Relaxed surfaces of YGeAlO5 (Pbam)

Miller indices refer to the conventional cell with roughly a = 7.2 Å, b = 8.2 Å, c = 5.7 Å. A slab's termination, or an adsorbate's site, needn't be the most stable one. Unless it was free, the lattice is the bulk crystal's, which may come from another functional.

A (201) slab (16 Al, 16 Ge, 80 O and 16 Y atoms), relaxed in r2SCAN:
128
Lattice="8.3552 0 0 0 13.3498 0 0 0 27.1576" pbc="T T F"
O 1.706 6.23 7.711
O 2.471 12.905 7.711
O 4.759 0.929 8.041
O 7.774 7.604 8.041
O 0.394 4.158 8.377
Y 2.686 4.294 8.437
Ge 8.347 5.917 8.428
O 3.784 10.832 8.377
Y 1.492 10.969 8.437
Ge 4.186 12.592 8.428
O 4.062 6.067 8.461
O 0.116 12.741 8.461
Al 1.367 0.667 8.616
Al 2.811 7.342 8.616
O 2.476 2.042 9.059
O 6.672 5.46 9.095
O 1.701 8.717 9.059
O 5.861 12.135 9.095
O 4.698 3.432 9.486
O 7.835 10.107 9.486
Al 5.365 6.642 9.613
Al 7.168 13.317 9.613
O 0.076 1.492 9.67
Ge 4.257 1.605 9.66
O 4.102 8.167 9.67
Ge 8.276 8.279 9.66
Y 7.044 3.345 9.761
Y 5.489 10.019 9.761
O 0.685 6.55 10.06
O 3.493 13.224 10.06
O 5.963 1.213 10.373
O 6.57 7.888 10.373
O 2.461 4.408 10.665
O 1.716 11.083 10.665
O 4.749 5.788 11.106
O 7.784 12.463 11.106
Ge 4.229 4.005 11.279
Ge 8.304 10.68 11.279
Y 1.449 2.274 11.379
O 0.054 4.114 11.441
Y 2.729 8.949 11.379
O 4.124 10.789 11.441
O 3.746 2.193 11.457
Al 1.206 5.589 11.465
O 0.432 8.868 11.457
Al 2.972 12.264 11.465
O 5.948 3.6 11.92
O 6.585 10.275 11.92
O 1.731 0.056 12.221
O 2.447 6.731 12.221
O 7.895 1.478 12.592
O 4.637 8.153 12.592
Y 5.583 1.353 12.719
Al 7.187 4.738 12.735
Y 6.95 8.028 12.719
Al 5.346 11.413 12.735
O 0.006 6.194 12.764
Ge 4.18 6.313 12.807
O 4.172 12.869 12.764
Ge 8.353 12.987 12.807
O 3.604 4.53 12.991
O 0.574 11.205 12.991
O 5.916 5.916 13.439
O 6.616 12.591 13.439
O 1.739 2.445 13.719
O 2.439 9.12 13.719
O 7.781 3.831 14.167
O 4.751 10.506 14.167
Y 2.772 0.333 14.438
Ge 0.002 2.048 14.35
O 4.183 2.167 14.394
Al 3.009 3.623 14.422
Y 1.405 7.008 14.438
Ge 4.175 8.723 14.35
O 8.349 8.842 14.394
Al 1.168 10.298 14.422
O 0.46 0.208 14.565
O 3.718 6.883 14.565
O 6.624 1.63 14.936
O 5.908 8.305 14.936
O 1.771 4.761 15.237
O 2.407 11.436 15.237
Al 5.384 2.772 15.692
O 4.231 4.247 15.717
O 7.923 6.168 15.701
Al 7.149 9.447 15.692
O 8.302 10.922 15.717
O 4.609 12.842 15.701
Y 5.626 6.087 15.779
Y 6.907 12.762 15.779
Ge 0.051 4.356 15.878
Ge 4.127 11.031 15.878
O 0.571 2.573 16.052
O 3.606 9.247 16.052
O 6.639 3.953 16.492
O 5.894 10.627 16.492
O 2.393 0.473 16.784
O 1.785 7.148 16.784
O 4.863 1.811 17.097
O 7.67 8.486 17.097
Y 2.867 5.016 17.397
Y 1.311 11.691 17.397
Ge 4.099 0.082 17.498
O 8.279 0.194 17.487
Al 1.187 1.719 17.544
Ge 0.079 6.756 17.498
O 4.253 6.869 17.487
Al 2.991 8.394 17.544
O 0.52 4.929 17.672
O 3.657 11.604 17.672
O 2.494 2.901 18.063
O 6.654 6.319 18.098
O 1.683 9.576 18.063
O 5.879 12.994 18.098
Al 6.988 1.019 18.542
Al 5.544 7.694 18.542
O 8.24 2.294 18.697
Ge 4.169 2.444 18.729
Y 6.863 4.067 18.721
O 4.293 8.969 18.697
Ge 0.008 9.118 18.729
Y 5.67 10.742 18.721
O 4.572 4.203 18.781
O 7.961 10.878 18.781
O 3.596 0.757 19.116
O 0.581 7.432 19.116
O 5.884 2.131 19.447
O 6.649 8.806 19.447

A (201) slab (16 Al, 16 Ge, 80 O and 16 Y atoms), relaxed in r2SCAN:
128
Lattice="8.3552 0 0 0 13.3498 0 0 0 27.6674" pbc="T T F"
O 6.142 5.487 7.638
O 6.391 12.162 7.638
O 4.548 2.964 8.223
O 7.984 9.639 8.223
O 8.078 1.622 8.385
Y 6.757 3.621 8.379
O 4.455 8.297 8.385
Y 5.776 10.296 8.379
Al 7.17 0.074 8.529
Al 5.362 6.749 8.529
O 3.106 0.091 8.625
O 1.071 6.766 8.625
Ge 4.236 1.351 8.89
Ge 8.297 8.026 8.89
O 5.793 0.796 9.439
O 6.74 7.471 9.439
O 2.321 4.202 9.538
O 1.856 10.877 9.538
O 4.55 5.749 9.788
O 7.983 12.424 9.788
O 8.243 4.236 9.949
O 4.289 10.911 9.949
Y 1.205 2.211 10.018
Ge 4.043 3.942 10.029
Al 1.239 5.606 10.044
Y 2.972 8.886 10.018
Ge 0.135 10.616 10.029
Al 2.939 12.281 10.044
O 3.611 2.123 10.412
O 0.566 8.798 10.412
O 5.848 3.584 10.549
O 6.685 10.259 10.549
O 1.708 0.035 10.98
O 2.469 6.71 10.98
O 7.859 1.458 11.37
Al 7.168 4.752 11.379
O 0.04 6.179 11.431
O 4.674 8.133 11.37
Al 5.365 11.427 11.379
O 4.138 12.854 11.431
Y 5.579 1.344 11.648
Ge 4.176 6.267 11.562
Y 6.954 8.019 11.648
Ge 0.002 12.942 11.562
O 3.636 4.505 11.777
O 0.541 11.18 11.777
O 5.921 5.91 12.133
O 6.611 12.585 12.133
O 1.702 2.431 12.46
O 2.475 9.106 12.46
O 7.763 3.81 12.828
O 4.77 10.485 12.828
Y 2.752 0.326 13.076
Ge 0.008 2.034 13.122
Y 1.425 7.001 13.076
Ge 4.17 8.709 13.122
O 4.16 2.156 13.214
Al 2.982 3.6 13.158
O 0.018 8.831 13.214
Al 1.196 10.275 13.158
O 0.449 0.198 13.332
O 3.729 6.872 13.332
O 6.627 1.642 13.752
O 5.906 8.317 13.752
O 1.728 4.775 13.915
O 2.45 11.45 13.915
O 7.906 6.22 14.335
O 4.627 12.894 14.335
Al 5.373 2.817 14.509
O 4.195 4.261 14.454
Ge 8.347 4.383 14.545
Al 7.159 9.492 14.509
O 8.337 10.936 14.454
Ge 4.185 11.058 14.545
Y 5.603 6.091 14.591
Y 6.93 12.766 14.591
O 0.592 2.607 14.84
O 3.585 9.282 14.84
O 6.653 3.986 15.208
O 5.88 10.661 15.208
O 2.434 0.507 15.535
O 1.744 7.182 15.535
O 4.719 1.912 15.89
O 7.814 8.587 15.89
Y 2.776 5.073 16.02
Y 1.401 11.748 16.02
Ge 4.18 0.15 16.106
Ge 8.353 6.825 16.106
O 8.316 0.238 16.236
O 4.217 6.913 16.236
Al 1.188 1.665 16.288
O 0.496 4.959 16.297
Al 2.99 8.34 16.288
O 3.681 11.634 16.297
O 6.647 6.382 16.688
O 5.886 13.056 16.688
O 2.508 2.833 17.119
O 1.67 9.508 17.119
O 4.744 4.294 17.255
O 7.789 10.969 17.255
Al 7.116 0.811 17.624
Ge 4.312 2.476 17.638
Y 7.15 4.206 17.65
Al 5.416 7.486 17.624
Ge 8.221 9.15 17.638
Y 5.383 10.881 17.65
O 0.112 2.181 17.719
O 4.066 8.856 17.719
O 3.805 0.668 17.879
O 0.372 7.343 17.879
O 6.034 2.215 18.129
O 6.499 8.89 18.129
O 2.562 5.621 18.229
O 1.616 12.296 18.229
Ge 4.119 5.066 18.778
Ge 0.059 11.741 18.778
O 5.249 6.326 19.042
O 7.284 13.001 19.042
Al 1.185 6.343 19.138
Al 2.993 13.018 19.138
Y 1.598 2.796 19.288
O 0.277 4.795 19.282
Y 2.579 9.471 19.288
O 3.9 11.47 19.282
O 3.807 3.453 19.445
O 0.371 10.128 19.445
O 2.213 0.93 20.029
O 1.964 7.605 20.029

A (100) slab (8 Al, 8 Ge, 40 O and 8 Y atoms), relaxed in r2SCAN:
64
Lattice="5.6195 0 0 0 8.3552 0 0 0 28.4374" pbc="T T F"
O 0 0.562 7.674
O 2.81 0.588 7.704
Y 0 2.663 8.207
O 1.436 6.55 8.232
O 4.184 6.55 8.232
Al 2.81 5.461 8.316
O 1.601 4.117 8.675
O 4.018 4.117 8.675
Ge 1.45 8.32 8.74
Ge 4.17 8.32 8.74
Al 2.81 2.927 9.584
O 1.414 1.752 9.655
O 4.205 1.752 9.655
Y 0 5.653 9.771
O 2.81 7.836 10.005
O 0 7.917 9.963
O 0 3.712 11.207
O 2.81 3.664 11.22
Y 0 1.365 11.494
Al 2.81 7.187 11.65
O 1.417 5.924 11.656
O 4.202 5.924 11.656
Ge 1.43 4.19 12.386
Ge 4.189 4.19 12.386
O 1.576 8.341 12.475
O 4.043 8.341 12.475
O 1.431 2.457 13.131
O 4.188 2.457 13.131
Al 2.81 1.186 13.211
Y 0 6.95 13.391
O 2.81 4.777 13.524
O 0 4.647 13.555
O 0 0.47 14.882
O 2.81 0.599 14.913
Y 0 2.772 15.047
Al 2.81 5.363 15.226
O 1.431 6.634 15.306
O 4.188 6.634 15.306
O 1.576 4.164 15.963
O 4.043 4.164 15.963
Ge 1.43 0.013 16.052
Ge 4.189 0.013 16.052
O 1.417 1.746 16.781
O 4.202 1.746 16.781
Al 2.81 3.009 16.788
Y 0 5.543 16.944
O 2.81 7.842 17.217
O 0 7.89 17.23
O 2.81 3.659 18.432
O 0 3.74 18.475
Y 0 1.475 18.666
O 1.414 5.929 18.782
O 4.205 5.929 18.782
Al 2.81 7.104 18.853
Ge 1.45 4.142 19.698
Ge 4.17 4.142 19.698
O 1.601 8.294 19.762
O 4.018 8.294 19.762
Al 2.81 1.283 20.121
O 1.436 2.373 20.206
O 4.184 2.373 20.206
Y 0 6.84 20.23
O 2.81 4.766 20.733
O 0 4.739 20.764

A (121) slab (16 Al, 16 Ge, 80 O and 16 Y atoms), relaxed in r2SCAN:
128
Lattice="9.1368 0 0 -2.2244 12.1796 0 0 0 27.8431" pbc="T T F"
O 7.453 2.354 7.652
O 5.697 10.641 7.668
O 4.785 2.788 8.5
O 1.081 9.713 8.468
Ge 6.584 3.493 8.639
O 3.134 6.79 8.587
O -1.252 12.168 8.585
Y 1.062 7.504 8.715
Y 7.833 0.561 8.809
O 1.754 3.251 8.771
O 5.721 5.122 8.907
Ge 5.399 9.514 8.877
O 5.485 0.081 9.139
Al 1.604 1.525 9.118
Y 3.497 4.583 9.225
O 5.507 7.752 9.211
Al 2.361 10.717 9.22
O 8 4.625 9.251
O -0.993 7.64 9.283
O 3.641 9.459 9.256
Al 6.887 6.4 9.543
Y -0.716 10.323 9.687
Al 0.354 3.858 9.911
O 3.091 1.028 9.966
Ge 4.85 1.689 9.978
Ge 3.797 7.681 10.045
O 0.155 1.936 10.073
O 1.364 5.405 10.093
O 6.582 2.383 10.194
O 6.189 10.191 10.312
O 1.969 7.855 10.742
O 1.471 10.778 10.766
O 4.242 3.263 11.046
O 3.813 6.106 11.057
O 6.748 6.391 11.385
O -0.889 11.695 11.525
O 4.36 8.64 11.618
Ge 3.146 0.16 11.654
O 4.874 0.811 11.731
O -0.321 3.755 11.661
Ge 1.977 6.174 11.658
Y 6.466 3.957 11.814
O 5.334 12.142 11.809
Al 5.208 10.321 11.906
O -0.389 9.077 12.047
Y 0.052 1.429 12.235
Al -1.142 7.444 12.232
O 0.229 6.328 12.373
O 2.026 4.495 12.468
Y 2.105 9.307 12.498
O 2.527 1.641 12.571
Al 3.366 3.312 12.698
Al 6.17 0.435 12.904
Y 4.937 6.771 13.025
O 7.017 2.12 13.103
O 6.489 9.987 13.112
Ge -0.895 10.617 13.083
O 3.781 10.723 13.071
Ge 0.284 4.581 13.171
O 2.58 7.039 13.239
O 0.899 11.239 13.231
O 4.736 4.466 13.267
O 7.608 4.637 13.774
O 7.104 7.515 13.777
O 0.801 0.008 14.066
O 0.297 2.886 14.069
O 5.325 0.484 14.604
O 3.169 3.057 14.576
O 4.782 8.464 14.612
Ge 7.621 2.942 14.672
O 0.888 5.403 14.74
O -0.808 9.716 14.732
Y 2.968 0.752 14.818
O 1.9 8.98 14.772
Ge 6.575 9.085 14.76
Al 1.735 7.088 14.939
Al 4.539 4.211 15.145
O 5.378 5.882 15.272
Y 3.576 10.396 15.345
O 5.879 3.028 15.375
O 7.676 1.195 15.471
Al 9.047 0.079 15.611
Y 7.853 6.094 15.608
O 6.07 10.625 15.796
Al 0.473 9.382 15.937
Y 1.439 3.566 16.029
O 0.347 7.56 16.034
O 3.031 6.712 16.112
Ge 5.928 1.349 16.186
O 8.226 3.768 16.182
Ge 4.759 7.362 16.189
O 1.32 11.062 16.225
O 6.569 8.008 16.318
O 1.157 1.132 16.458
O 4.092 1.417 16.786
O 3.663 4.26 16.797
O 4.21 8.924 17.077
O 3.711 11.847 17.101
O -0.508 9.511 17.531
O 1.323 5.14 17.649
O 6.541 2.118 17.75
O 7.75 5.587 17.77
Ge 1.884 12.021 17.798
Al 7.551 3.665 17.932
Ge 3.055 5.834 17.865
O 4.814 6.495 17.877
Y 6.397 9.38 18.157
Al 1.018 1.122 18.3
O -0.095 2.898 18.592
Y 4.408 2.94 18.618
Al 3.319 8.986 18.624
O 2.04 10.244 18.587
O 0.173 11.951 18.632
O 6.673 12.062 18.56
Al 6.301 5.998 18.725
O 2.42 7.442 18.704
O 2.184 2.401 18.936
Y 0.072 6.962 19.034
Ge 0.282 10.188 18.966
Y 6.843 0.019 19.128
O 6.151 4.272 19.073
Ge 1.321 4.03 19.204
O 4.771 0.733 19.256
O 3.12 4.735 19.343
O 6.932 7.534 19.258
O 4.6 9.99 19.376
O 0.452 5.169 20.191
O -0.016 9.061 20.175

A (021) slab (16 Al, 16 Ge, 80 O and 16 Y atoms), relaxed in r2SCAN:
128
Lattice="7.2043 0 0 0 14.0044 0 0 0 27.9523" pbc="T T F"
O 2.68 2.647 7.481
O 0.922 9.649 7.481
O 4.64 4.898 7.811
O 6.166 11.9 7.811
O 6.84 1.235 8.289
Al 4.645 6.584 8.282
O 6.387 6.983 8.254
O 3.966 8.237 8.289
Al 6.162 13.586 8.282
O 4.419 13.985 8.254
Ge 3.445 1.461 8.391
Y 6.341 3.471 8.368
O 0.807 4.974 8.422
Ge 0.157 8.464 8.391
Y 4.466 10.473 8.368
O 2.796 11.976 8.422
Y 2.77 4.24 9.211
Y 0.832 11.242 9.211
O 2.269 0.527 9.372
O 1.333 7.529 9.372
O 4.41 2.455 9.525
O 6.396 9.457 9.525
Ge 0.174 6.069 9.739
Ge 3.428 13.071 9.739
O 3.734 6.286 9.794
O 7.072 13.288 9.794
Al 0.613 0.998 9.923
Al 2.989 8 9.923
O 0.787 2.813 10.052
O 2.815 9.815 10.052
O 6.108 4.719 10.252
O 4.699 11.721 10.252
O 1.265 5.256 11.015
O 2.337 12.258 11.015
O 4.258 0.186 11.051
O 6.548 7.188 11.051
Al 4.395 2.05 11.372
Al 6.411 9.053 11.372
Ge 0.09 3.833 11.462
Ge 3.512 10.836 11.462
O 3.633 3.722 11.566
O 7.173 10.725 11.566
O 0.737 0.591 11.754
O 6.103 2.388 11.807
Y 4.591 5.769 11.793
O 2.866 7.593 11.754
O 4.703 9.39 11.807
Y 6.215 12.772 11.793
O 1.172 3.06 12.771
Y 0.974 6.655 12.834
O 2.43 10.062 12.771
Y 2.628 13.657 12.834
O 6.519 4.882 12.853
O 4.288 11.884 12.853
O 3.64 1.732 13.04
O 7.167 8.734 13.04
Ge 0.002 1.621 13.12
Ge 3.6 8.624 13.12
Al 2.861 3.436 13.251
Al 0.741 10.438 13.251
O 2.865 5.299 13.452
O 0.737 12.301 13.452
O 6.032 0.195 13.595
O 4.775 7.197 13.595
O 1.173 0.755 14.357
O 2.43 7.757 14.357
O 6.467 2.654 14.501
O 4.339 9.656 14.501
Al 6.463 4.516 14.702
Al 4.343 11.518 14.702
Ge 3.604 6.331 14.832
Ge 7.202 13.333 14.832
O 0.037 6.22 14.913
O 3.565 13.222 14.913
Y 4.576 1.297 15.118
O 2.917 3.07 15.099
Y 6.23 8.299 15.118
O 0.686 10.072 15.099
O 4.774 4.893 15.181
O 6.032 11.895 15.181
O 2.501 5.564 16.145
O 1.101 12.566 16.145
O 6.468 0.359 16.199
Y 0.989 2.183 16.16
O 4.339 7.361 16.199
Y 2.613 9.185 16.16
O 0.031 4.23 16.387
O 3.571 11.232 16.387
Ge 3.692 4.119 16.49
Ge 7.114 11.121 16.49
Al 0.793 5.902 16.58
Al 2.809 12.904 16.58
O 2.946 0.764 16.901
O 4.867 2.696 16.937
O 0.656 7.766 16.901
O 5.939 9.698 16.937
O 2.506 3.233 17.7
O 1.097 10.236 17.7
O 4.389 5.139 17.9
O 6.417 12.141 17.9
Al 4.215 6.954 18.029
Al 6.591 13.956 18.029
O 0.132 1.666 18.158
Ge 3.776 1.883 18.214
O 3.47 8.668 18.158
Ge 7.031 8.885 18.214
O 0.808 5.497 18.428
O 2.794 12.5 18.428
O 4.935 0.423 18.58
O 5.871 7.425 18.58
Y 6.372 3.712 18.742
Y 4.434 10.714 18.742
O 4.409 2.978 19.531
O 6.398 9.981 19.531
Y 2.739 4.481 19.584
Ge 7.047 6.491 19.561
Y 0.863 11.483 19.584
Ge 3.759 13.493 19.561
O 2.785 0.969 19.698
Al 1.043 1.368 19.671
O 3.238 6.717 19.663
O 0.817 7.971 19.698
Al 2.56 8.37 19.671
O 0.364 13.719 19.663
O 1.038 3.054 20.141
O 2.564 10.056 20.141
O 6.282 5.305 20.471
O 4.524 12.308 20.471
